Relaxed crystal structures

In2AlN2 (P42/mmc), relaxed in r2SCAN:
{"group": "P4_2/mmc", "cell": {"a": 5.824, "c": 5.368}, "sites": [["In", "4j", 0.2381, 0, 0], ["Al", "2f", 0.5, 0.5, 0.25], ["N", "4k", 0.2669, 0.5, 0.5]]}

In2AlN2 (I-4m2), relaxed in r2SCAN:
{"group": "I-4m2", "cell": {"a": 3.286, "c": 14.033}, "sites": [["Al", "2a", 0, 0, 0], ["N", "4f", 0, 0.5, 0.0704], ["In", "4e", 0, 0, 0.3273]]}

In2AlN2 (R-3m), relaxed in r2SCAN:
{"group": "R-3m", "cell": {"a": 3.255, "c": 52.168}, "sites": [["In", "6c", 0, 0, 0.0274], ["N", "6c", 0, 0, 0.3795], ["Al", "6c", 0, 0, 0.4148], ["N", "6c", 0, 0, 0.0925], ["In", "6c", 0, 0, 0.1346]]}

In2AlN2 (P-4), relaxed in r2SCAN:
{"group": "P-4", "cell": {"a": 4.706, "c": 55.588}, "sites": [["Al", "1a", 0, 0, 0], ["Al", "1c", 0.5, 0.5, 0], ["Al", "2g", 0, 0.5, 0.0385], ["In", "2g", 0.5, 0, 0.0384], ["Al", "2f", 0.5, 0.5, 0.0797], ["In", "2e", 0, 0, 0.0801], ["Al", "2g", 0.5, 0, 0.1212], ["In", "2g", 0, 0.5, 0.1212], ["Al", "2e", 0, 0, 0.1625], ["In", "2f", 0.5, 0.5, 0.1625], ["Al", "2g", 0, 0.5, 0.2038], ["In", "2g", 0.5, 0, 0.2038], ["Al", "2f", 0.5, 0.5, 0.2453], ["In", "2e", 0, 0, 0.2449], ["Al", "2g", 0.5, 0, 0.2865], ["In", "2g", 0, 0.5, 0.2865], ["In", "2e", 0, 0, 0.3326], ["In", "2f", 0.5, 0.5, 0.3317], ["In", "2g", 0, 0.5, 0.372], ["In", "2g", 0.5, 0, 0.3735], ["In", "2e", 0, 0, 0.4151], ["In", "2f", 0.5, 0.5, 0.4149], ["In", "2g", 0, 0.5, 0.4572], ["In", "2g", 0.5, 0, 0.4571], ["In", "1b", 0, 0, 0.5], ["In", "1d", 0.5, 0.5, 0.5], ["N", "4h", 0.2247, 0.2714, 0.0175], ["N", "4h", 0.2473, 0.7043, 0.0592], ["N", "4h", 0.2994, 0.2509, 0.1005], ["N", "4h", 0.2499, 0.7986, 0.1418], ["N", "4h", 0.2014, 0.2499, 0.1831], ["N", "4h", 0.2507, 0.7008, 0.2245], ["N", "4h", 0.2962, 0.2477, 0.2658], ["N", "4h", 0.2688, 0.7779, 0.3071]]}

In2AlN2 (P1), relaxed in r2SCAN:
{"group": "P1", "cell": {"a": 5.714, "b": 6.63, "c": 32.816, "alpha": 92.91, "beta": 88.27, "gamma": 89.98}, "sites": [["In", "1a", 0.083, 0.125, 0], ["In", "1a", 0.5984, 0.3792, -0.0005], ["In", "1a", 0.1016, 0.6227, 0.0029], ["In", "1a", 0.5962, 0.8684, 0.0009], ["N", "1a", 0.0469, 0.1425, 0.0672], ["N", "1a", 0.5988, 0.4125, 0.0667], ["N", "1a", 0.0896, 0.6393, 0.0718], ["N", "1a", 0.5971, 0.8699, 0.0689], ["Al", "1a", 0.916, 0.8927, 0.0857], ["Al", "1a", 0.4211, 0.6424, 0.0858], ["Al", "1a", 0.9081, 0.3975, 0.0868], ["In", "1a", 0.41, 0.1489, 0.0855], ["N", "1a", 0.9251, 0.9299, 0.1428], ["N", "1a", 0.426, 0.641, 0.143], ["N", "1a", 0.8832, 0.3897, 0.1456], ["N", "1a", 0.3821, 0.1853, 0.1514], ["Al", "1a", 0.0573, 0.1687, 0.1652], ["Al", "1a", 0.5636, 0.4166, 0.1654], ["In", "1a", 0.0715, 0.6613, 0.1654], ["In", "1a", 0.5724, 0.9184, 0.1666], ["N", "1a", 0.0315, 0.163, 0.223], ["N", "1a", 0.538, 0.4552, 0.2231], ["N", "1a", 0.077, 0.7062, 0.2319], ["N", "1a", 0.5764, 0.9137, 0.2326], ["Al", "1a", 0.8941, 0.939, 0.2477], ["Al", "1a", 0.3945, 0.6891, 0.2477], ["In", "1a", 0.8793, 0.4408, 0.2481], ["In", "1a", 0.3781, 0.1889, 0.2469], ["N", "1a", 0.901, 0.9755, 0.3052], ["N", "1a", 0.4009, 0.6815, 0.3053], ["N", "1a", 0.8547, 0.4337, 0.3142], ["N", "1a", 0.3546, 0.2275, 0.3134], ["Al", "1a", 0.0333, 0.2097, 0.3297], ["Al", "1a", 0.5315, 0.4585, 0.3296], ["In", "1a", 0.0478, 0.7088, 0.3293], ["In", "1a", 0.5473, 0.9614, 0.3293], ["N", "1a", 0.0074, 0.2011, 0.3871], ["N", "1a", 0.5047, 0.495, 0.387], ["N", "1a", 0.0493, 0.748, 0.3956], ["N", "1a", 0.5491, 0.9547, 0.396], ["Al", "1a", 0.8671, 0.9796, 0.4117], ["Al", "1a", 0.3658, 0.7296, 0.4116], ["In", "1a", 0.8509, 0.4805, 0.4104], ["In", "1a", 0.3502, 0.2298, 0.4118], ["N", "1a", 0.8749, 1.016, 0.4693], ["N", "1a", 0.3722, 0.7195, 0.469], ["N", "1a", 0.8261, 0.4723, 0.4762], ["N", "1a", 0.3247, 0.2707, 0.4786], ["Al", "1a", 0.0006, 0.2531, 0.4941], ["Al", "1a", 0.5094, 0.5003, 0.4939], ["In", "1a", 0.0173, 0.7447, 0.4925], ["In", "1a", 0.518, 1.0003, 0.4916], ["N", "1a", -0.037, 0.2612, 0.5524], ["N", "1a", 0.5108, 0.5371, 0.5521], ["N", "1a", 0.0075, 0.7651, 0.5588], ["N", "1a", 0.5137, 0.9922, 0.5571], ["Al", "1a", 0.83, 1.015, 0.5736], ["Al", "1a", 0.3367, 0.7668, 0.5737], ["Al", "1a", 0.8249, 0.5211, 0.5719], ["In", "1a", 0.3258, 0.2714, 0.5726], ["N", "1a", 0.8223, 1.035, 0.6309], ["N", "1a", 0.3272, 0.7786, 0.6311], ["N", "1a", 0.8174, 0.5275, 0.6295], ["N", "1a", 0.3177, 0.285, 0.6377], ["In", "1a", -0.0276, 0.291, 0.6603], ["In", "1a", 0.4878, 0.5432, 0.6609], ["In", "1a", -0.0161, 0.7853, 0.6554], ["In", "1a", 0.4855, 1.0339, 0.6595], ["In", "1a", -0.0333, 0.3102, 0.7477], ["In", "1a", 0.4677, 0.5603, 0.7481], ["In", "1a", -0.0291, 0.8091, 0.7444], ["In", "1a", 0.4662, 1.0603, 0.7475], ["In", "1a", 0.2842, 0.3317, 0.8255], ["In", "1a", 0.2828, 0.8296, 0.8245], ["In", "1a", 0.7891, 0.5832, 0.8243], ["In", "1a", 0.785, 1.0778, 0.8241], ["In", "1a", 0.6167, 0.3512, 0.9061], ["In", "1a", 0.614, 0.8507, 0.9069], ["In", "1a", 0.1143, 0.6016, 0.9083], ["In", "1a", 0.1153, 1.1003, 0.9071]]}

In2AlN2 (Pm), relaxed in r2SCAN:
{"group": "Pm", "cell": {"a": 5.759, "b": 3.292, "c": 65.711, "beta": 91.9}, "sites": [["In", "1a", 0.333, 0, 0], ["In", "1b", 0.8363, 0.5, 0.0004], ["N", "1a", 0.3448, 0, 0.0338], ["N", "1b", 0.8492, 0.5, 0.0345], ["Al", "1a", 0.6791, 0, 0.0417], ["Al", "1b", 0.1865, 0.5, 0.0423], ["N", "1a", 0.6666, 0, 0.0699], ["N", "1b", 0.2168, 0.5, 0.0714], ["Al", "1a", 0.3681, 0, 0.0803], ["In", "1b", 0.8614, 0.5, 0.0813], ["N", "1a", 0.3997, 0, 0.1091], ["N", "1b", 0.8503, 0.5, 0.1143], ["Al", "1a", 0.7003, 0, 0.1217], ["In", "1b", 0.2189, 0.5, 0.1219], ["N", "1a", 0.6826, 0, 0.1503], ["N", "1b", 0.2409, 0.5, 0.155], ["Al", "1a", 0.3936, 0, 0.1628], ["In", "1b", 0.8774, 0.5, 0.1625], ["N", "1a", 0.4311, 0, 0.1914], ["N", "1b", 0.8775, 0.5, 0.1958], ["Al", "1a", 0.7308, 0, 0.2037], ["In", "1b", 0.2458, 0.5, 0.2036], ["N", "1a", 0.7155, 0, 0.2323], ["N", "1b", 0.2721, 0.5, 0.2368], ["Al", "1a", 0.4251, 0, 0.2446], ["In", "1b", 0.9095, 0.5, 0.2445], ["N", "1a", 0.4625, 0, 0.2732], ["N", "1b", 0.909, 0.5, 0.2777], ["Al", "1a", 0.762, 0, 0.2856], ["In", "1b", 0.2776, 0.5, 0.2854], ["N", "1a", 0.7464, 0, 0.3142], ["N", "1b", 0.3032, 0.5, 0.3187], ["Al", "1a", 0.4561, 0, 0.3265], ["In", "1b", 0.9406, 0.5, 0.3264], ["N", "1a", 0.4934, 0, 0.3551], ["N", "1b", 0.94, 0.5, 0.3596], ["Al", "1a", 0.793, 0, 0.3674], ["In", "1b", 0.3085, 0.5, 0.3673], ["N", "1a", 0.7774, 0, 0.3961], ["N", "1b", 0.3342, 0.5, 0.4005], ["Al", "1a", 0.4871, 0, 0.4084], ["In", "1b", 0.9715, 0.5, 0.4083], ["N", "1a", 0.5245, 0, 0.437], ["N", "1b", 0.971, 0.5, 0.4415], ["Al", "1a", 0.824, 0, 0.4493], ["In", "1b", 0.3395, 0.5, 0.4492], ["N", "1a", 0.8084, 0, 0.4779], ["N", "1b", 0.3652, 0.5, 0.4824], ["Al", "1a", 0.518, 0, 0.4902], ["In", "1b", 1.0027, 0.5, 0.4901], ["N", "1a", 0.5551, 0, 0.5189], ["N", "1b", 1.0021, 0.5, 0.5234], ["Al", "1a", 0.8547, 0, 0.5312], ["In", "1b", 0.3707, 0.5, 0.5311], ["N", "1a", 0.8385, 0, 0.5598], ["N", "1b", 0.3962, 0.5, 0.5644], ["Al", "1a", 0.5494, 0, 0.5722], ["In", "1b", 1.0327, 0.5, 0.5719], ["N", "1a", 0.5871, 0, 0.6009], ["N", "1b", 1.0316, 0.5, 0.605], ["Al", "1a", 0.8879, 0, 0.6131], ["In", "1b", 0.3991, 0.5, 0.6128], ["N", "1a", 0.8905, 0, 0.6418], ["N", "1b", 0.4037, 0.5, 0.6454], ["In", "1a", 0.5793, 0, 0.6584], ["In", "1b", 1.0638, 0.5, 0.6555], ["In", "1a", 0.5848, 0, 0.702], ["In", "1b", 1.0858, 0.5, 0.6999], ["In", "1a", 0.943, 0, 0.74], ["In", "1b", 0.4361, 0.5, 0.7408], ["In", "1a", 0.2695, 0, 0.7825], ["In", "1b", 0.7698, 0.5, 0.7814], ["In", "1a", 0.3084, 0, 0.829], ["In", "1b", 0.808, 0.5, 0.8282], ["In", "1a", 0.6396, 0, 0.8701], ["In", "1b", 0.137, 0.5, 0.8701], ["In", "1a", -0.0148, 0, 0.9116], ["In", "1b", 0.4853, 0.5, 0.9114], ["In", "1a", 0.3199, 0, 0.9534], ["In", "1b", 0.8192, 0.5, 0.9537]]}

In (R-3m), relaxed in r2SCAN:
{"group": "R-3m", "cell": {"a": 3.277, "c": 25.672}, "sites": [["In", "3a", 0, 0, 0], ["In", "6c", 0, 0, 0.4406]]}

In2AlN2 (Pmc21), relaxed in r2SCAN:
{"group": "Pmc2_1", "cell": {"a": 3.295, "b": 69.833, "c": 5.385}, "sites": [["In", "2b", 0.5, 0.0145, 0.4978], ["N", "2b", 0.5, 0.0156, 0.9035], ["Al", "2a", 0, 0.028, -0.0008], ["N", "2a", 0, 0.0302, 0.3488], ["N", "2a", 0, 0.0524, 0.8488], ["Al", "2a", 0, 0.0545, 0.4992], ["N", "2b", 0.5, 0.0669, 0.4035], ["In", "2b", 0.5, 0.068, 0.9978], ["In", "2b", 0.5, 0.0971, 0.4978], ["N", "2b", 0.5, 0.0982, 0.9035], ["Al", "2a", 0, 0.1106, -0.0008], ["N", "2a", 0, 0.1128, 0.3488], ["N", "2a", 0, 0.1349, 0.8488], ["Al", "2a", 0, 0.1371, 0.4992], ["N", "2b", 0.5, 0.1495, 0.4035], ["In", "2b", 0.5, 0.1506, 0.9978], ["In", "2b", 0.5, 0.1797, 0.4978], ["N", "2b", 0.5, 0.1808, 0.9035], ["Al", "2a", 0, 0.1931, -0.0008], ["N", "2a", 0, 0.1953, 0.3488], ["N", "2a", 0, 0.2175, 0.8489], ["Al", "2a", 0, 0.2197, 0.4992], ["N", "2b", 0.5, 0.2321, 0.4036], ["In", "2b", 0.5, 0.2331, 0.998], ["In", "2b", 0.5, 0.2623, 0.4978], ["N", "2b", 0.5, 0.2633, 0.9034], ["Al", "2a", 0, 0.2756, -0.0006], ["N", "2a", 0, 0.2779, 0.3484], ["N", "2a", 0, 0.3, 0.847], ["Al", "2a", 0, 0.3023, 0.4969], ["N", "2b", 0.5, 0.3145, 0.401], ["In", "2b", 0.5, 0.3161, 0.9931], ["In", "2b", 0.5, 0.3459, 0.4697], ["In", "2a", 0, 0.3551, 0.9614], ["In", "2b", 0.5, 0.3906, 0.5148], ["In", "2a", 0, 0.3971, 0.0221], ["In", "2a", 0, 0.4383, 0.2618], ["In", "2b", -0.5, 0.4329, 0.755], ["In", "2b", 0.5, 0.4777, 0.8099], ["In", "2a", 0, 0.4815, 0.3108]]}

In2AlN2 (P21), relaxed in r2SCAN:
{"group": "P2_1", "cell": {"a": 5.701, "b": 5.356, "c": 40.766, "beta": 88.86}, "sites": [["Al", "2a", 0.0732, 0.003, 0.0206], ["In", "2a", 0.4066, 0.5002, 0.0201], ["N", "2a", 0.0569, 0.3545, 0.0167], ["N", "2a", 0.3928, 0.9061, 0.024], ["Al", "2a", 0.5674, 0.0032, 0.0611], ["In", "2a", 0.9011, 0.5002, 0.0614], ["N", "2a", 0.5503, 0.3548, 0.0647], ["N", "2a", 0.8883, 0.9065, 0.0578], ["In", "2a", 0.0757, 1, 0.1021], ["Al", "2a", 0.4097, 0.5031, 0.102], ["N", "2a", 0.0891, 0.4065, 0.1055], ["N", "2a", 0.4265, 0.8548, 0.0985], ["In", "2a", 0.5707, 1.0003, 0.143], ["Al", "2a", 0.9042, 0.5025, 0.1426], ["N", "2a", 0.5849, 0.406, 0.139], ["N", "2a", 0.9201, 0.854, 0.147], ["Al", "2a", 0.0501, 0.0027, 0.1845], ["In", "2a", 0.3842, 0.4994, 0.183], ["N", "2a", 0.0347, 0.3536, 0.1797], ["N", "2a", 0.3717, 0.9059, 0.1871], ["Al", "2a", 0.5411, 0.0026, 0.2247], ["In", "2a", 0.8802, 0.5012, 0.2243], ["N", "2a", 0.5321, 0.356, 0.2275], ["N", "2a", 0.8716, 0.9109, 0.2235], ["Al", "2a", 0.049, 0, 0.2615], ["Al", "2a", 0.3747, 0.4997, 0.2637], ["N", "2a", 0.0762, 0.3522, 0.2644], ["N", "2a", 0.3583, 0.8564, 0.2598], ["In", "2a", 0.5224, -0.0031, 0.304], ["In", "2a", 0.8943, 0.4908, 0.3075], ["N", "2a", 0.5259, 0.4054, 0.3027], ["N", "2a", 0.8877, 0.8924, 0.2999], ["In", "2a", 0.0506, 0.0053, 0.3462], ["In", "2a", 0.3802, 0.5011, 0.3517], ["In", "2a", 0.5562, 0.0015, 0.3849], ["In", "2a", 0.8929, 0.5028, 0.3902], ["In", "2a", 0.0918, 0.0079, 0.4246], ["In", "2a", 0.3222, 0.4915, 0.4538], ["In", "2a", 0.6262, -0.0209, 0.4623], ["In", "2a", 0.837, 0.4794, 0.4933]]}

In2AlN2 (Cmc21), relaxed in r2SCAN:
{"group": "Cmc2_1", "cell": {"a": 3.299, "b": 139.571, "c": 5.377}, "sites": [["In", "4a", 0, 0.0073, 0.0001], ["In", "4a", 0, 0.034, 0.5001], ["In", "4a", 0, 0.0486, 0.0001], ["In", "4a", 0, 0.0753, 0.5001], ["In", "4a", 0, 0.0899, 0.0001], ["In", "4a", 0, 0.1167, 0.5002], ["In", "4a", 0, 0.1312, 0], ["In", "4a", 0, 0.1582, 0.4948], ["In", "4a", 0, 0.173, 0.9778], ["In", "4a", 0, 0.1945, 0.1117], ["In", "4a", 0, 0.2155, 0.3144], ["In", "4a", 0, 0.2369, 0.5221], ["In", "4a", 0, 0.2588, 0.5315], ["In", "4a", 0, 0.2799, 0.3285], ["In", "4a", 0, 0.301, 0.1256], ["In", "4a", 0, 0.3221, 0.9771], ["Al", "4a", 0, 0.3488, 0.4994], ["Al", "4a", 0, 0.3621, 0.0018], ["Al", "4a", 0, 0.3901, 0.5016], ["Al", "4a", 0, 0.4034, 0.0017], ["Al", "4a", 0, 0.4314, 0.5016], ["Al", "4a", 0, 0.4447, 0.0016], ["Al", "4a", 0, 0.4727, 0.5016], ["Al", "4a", 0, 0.486, 0.0016], ["N", "4a", 0, 0.0078, 0.4062], ["N", "4a", 0, 0.0335, 0.9062], ["N", "4a", 0, 0.0491, 0.4062], ["N", "4a", 0, 0.0748, 0.9062], ["N", "4a", 0, 0.0905, 0.4062], ["N", "4a", 0, 0.1161, 0.9063], ["N", "4a", 0, 0.1318, 0.406], ["N", "4a", 0, 0.1573, 0.9035], ["N", "4a", 0, 0.3499, 0.8499], ["N", "4a", 0, 0.361, 0.3511], ["N", "4a", 0, 0.3912, 0.8516], ["N", "4a", 0, 0.4023, 0.3516], ["N", "4a", 0, 0.4325, 0.8516], ["N", "4a", 0, 0.4436, 0.3516], ["N", "4a", 0, 0.4738, 0.8516], ["N", "4a", 0, 0.4849, 0.3516]]}

In2AlN2 (P21/c), relaxed in r2SCAN:
{"group": "P2_1/c", "cell": {"a": 43.134, "b": 5.682, "c": 5.303, "beta": 90.15}, "sites": [["In", "4e", 0.0161, 0.0983, 0.252], ["In", "4e", 0.0782, 0.6035, 0.7468], ["In", "4e", 0.1105, 0.1049, 0.7488], ["In", "4e", 0.1705, 0.6085, 0.3032], ["In", "4e", 0.2082, 0.0599, 0.2864], ["In", "4e", 0.2885, 0.0725, 0.2902], ["In", "4e", 0.3993, 0.5738, 0.2934], ["In", "4e", 0.4782, 0.5724, 0.2854], ["Al", "4e", 0.2499, 0.586, 0.2946], ["Al", "4e", 0.3263, 0.5855, 0.2903], ["Al", "4e", 0.3618, 0.0857, 0.2911], ["Al", "4e", 0.4384, 0.0895, 0.2995], ["N", "4e", 0.2134, 0.0757, 0.6935], ["N", "4e", 0.2491, 0.6143, 0.6472], ["N", "4e", 0.2878, 0.0558, 0.7019], ["N", "4e", 0.3297, 0.605, 0.6519], ["N", "4e", 0.3583, 0.105, 0.6524], ["N", "4e", 0.4004, 0.5546, 0.7047], ["N", "4e", 0.4387, 0.112, 0.6522], ["N", "4e", 0.4751, 0.5629, 0.7019]]}

InAlN2 (Pca21), relaxed in r2SCAN:
{"group": "Pca2_1", "cell": {"a": 5.691, "b": 6.755, "c": 5.271}, "sites": [["In", "4a", 0.0734, 0.1416, 0], ["Al", "4a", 0.0877, 0.6113, 0.004], ["N", "4a", 0.0563, 0.1485, 0.4118], ["N", "4a", 0.1036, 0.5943, 0.3665]]}

In2AlN2 (P21), no spin, relaxed in r2SCAN:
{"group": "P2_1", "cell": {"a": 5.657, "b": 5.338, "c": 42.955, "beta": 90}, "sites": [["Al", "2a", 0.0761, 0.0028, 0.0196], ["In", "2a", 0.4107, 0.4998, 0.0192], ["N", "2a", 0.0583, 0.3546, 0.0159], ["N", "2a", 0.3976, 0.9061, 0.023], ["Al", "2a", 0.5761, 0.003, 0.0583], ["In", "2a", 0.911, 0.4997, 0.0585], ["N", "2a", 0.5585, 0.355, 0.0616], ["N", "2a", 0.8979, 0.9065, 0.0551], ["In", "2a", 0.0889, -0.0005, 0.0974], ["Al", "2a", 0.4243, 0.5029, 0.0972], ["N", "2a", 0.1028, 0.4065, 0.1006], ["N", "2a", 0.4415, 0.855, 0.0938], ["In", "2a", 0.5897, -0.0001, 0.1363], ["Al", "2a", 0.9246, 0.5023, 0.136], ["N", "2a", 0.6036, 0.4058, 0.1324], ["N", "2a", 0.9419, 0.854, 0.1403], ["Al", "2a", 0.0761, 0.0025, 0.1759], ["In", "2a", 0.4116, 0.4992, 0.1744], ["N", "2a", 0.0595, 0.3535, 0.1713], ["N", "2a", 0.3995, 0.9058, 0.1784], ["Al", "2a", 0.5727, 0.0025, 0.2143], ["In", "2a", 0.9144, 0.5014, 0.2137], ["N", "2a", 0.5647, 0.3566, 0.2166], ["N", "2a", 0.9042, 0.9112, 0.2132], ["Al", "2a", 0.0848, 0.0012, 0.2495], ["Al", "2a", 0.4146, 0.5003, 0.251], ["N", "2a", 0.1144, 0.3537, 0.2519], ["N", "2a", 0.3954, 0.8571, 0.2477], ["In", "2a", 0.5612, 0.9964, 0.2904], ["In", "2a", 0.9403, 0.4949, 0.293], ["N", "2a", 0.5737, 0.4054, 0.2881], ["N", "2a", 0.9284, 0.8992, 0.2865], ["In", "2a", 0.1141, 0.0111, 0.3295], ["In", "2a", 0.3914, 0.5142, 0.3311], ["In", "2a", 0.6104, 0.465, 0.3909], ["In", "2a", 0.8931, 0.9645, 0.3896], ["In", "2a", 0.1081, 0.4639, 0.4226], ["In", "2a", 0.3941, 0.9647, 0.4219], ["In", "2a", 0.6042, 0.964, 0.4839], ["In", "2a", 0.8952, 0.4638, 0.4843]]}
